Relaxed crystal structures

LaMgCo2Ni2 (Imm2), relaxed in r2SCAN:
{"group": "Imm2", "cell": {"a": 4.958, "b": 5.166, "c": 7.108}, "sites": [["La", "2a", 0, 0, 0], ["Mg", "2b", 0, 0.5, 0.2418], ["Co", "4c", 0.2516, 0, 0.3724], ["Ni", "4d", 0, 0.2476, 0.6222]]}

Mg2Mn3Ni8Sn3 (Pm-3m), relaxed in r2SCAN:
{"group": "Pm-3m", "cell": {"a": 6.007}, "sites": [["Mg", "1a", 0, 0, 0], ["Mg", "1b", 0.5, 0.5, 0.5], ["Mn", "3c", 0, 0.5, 0.5], ["Sn", "3d", 0.5, 0, 0], ["Ni", "8g", 0.2553, 0.2553, 0.2553]]}

MgMn2Ni3Si3 (Pnma), relaxed in r2SCAN:
{"group": "Pnma", "cell": {"a": 6.083, "b": 11.129, "c": 6.801}, "sites": [["Mg", "4c", 0.0244, 0.25, 0.675], ["Mn", "8d", 0.013, 0.5817, 0.6771], ["Ni", "4c", 0.1575, 0.25, 0.0556], ["Ni", "8d", 0.1437, 0.5861, 0.0607], ["Si", "4c", 0.2887, 0.25, 0.365], ["Si", "8d", 0.2721, 0.5761, 0.381]]}

MgMnNi2Si2 (P21/m), relaxed in r2SCAN:
{"group": "P2_1/m", "cell": {"a": 6.164, "b": 3.811, "c": 6.73, "beta": 89.78}, "sites": [["Mn", "2e", 0.0029, 0.25, 0.6834], ["Mg", "2e", 0.5101, 0.25, 0.8159], ["Ni", "2e", 0.1584, 0.25, 0.0604], ["Ni", "2e", 0.649, 0.25, 0.4396], ["Si", "2e", 0.2722, 0.25, 0.3872], ["Si", "2e", 0.8001, 0.25, 0.1256]]}

MgMn2Ni3Si3 (Pnma), relaxed in r2SCAN:
{"group": "Pnma", "cell": {"a": 6.054, "b": 3.671, "c": 20.526}, "sites": [["Mg", "4c", 0.0255, 0.25, 0.5605], ["Mn", "4c", 0.0099, 0.25, 0.2264], ["Mn", "4c", 0.0255, 0.25, 0.8881], ["Ni", "4c", 0.1543, 0.25, 0.0179], ["Ni", "4c", 0.1363, 0.25, 0.3526], ["Ni", "4c", 0.1525, 0.25, 0.6873], ["Si", "4c", 0.2518, 0.25, 0.1282], ["Si", "4c", 0.2964, 0.25, 0.4534], ["Si", "4c", 0.2772, 0.25, 0.7913]]}

MgMn2Ni3Ge3 (Pnma), relaxed in r2SCAN:
{"group": "Pnma", "cell": {"a": 6.287, "b": 3.905, "c": 20.601}, "sites": [["Mg", "4c", 0.0102, 0.25, 0.5625], ["Mn", "4c", 0.0028, 0.25, 0.2303], ["Mn", "4c", 0.0031, 0.25, 0.8945], ["Ni", "4c", 0.1592, 0.25, 0.0202], ["Ni", "4c", 0.1508, 0.25, 0.3523], ["Ni", "4c", 0.1509, 0.25, 0.6884], ["Ge", "4c", 0.272, 0.25, 0.1303], ["Ge", "4c", 0.293, 0.25, 0.4582], ["Ge", "4c", 0.2781, 0.25, 0.7949]]}
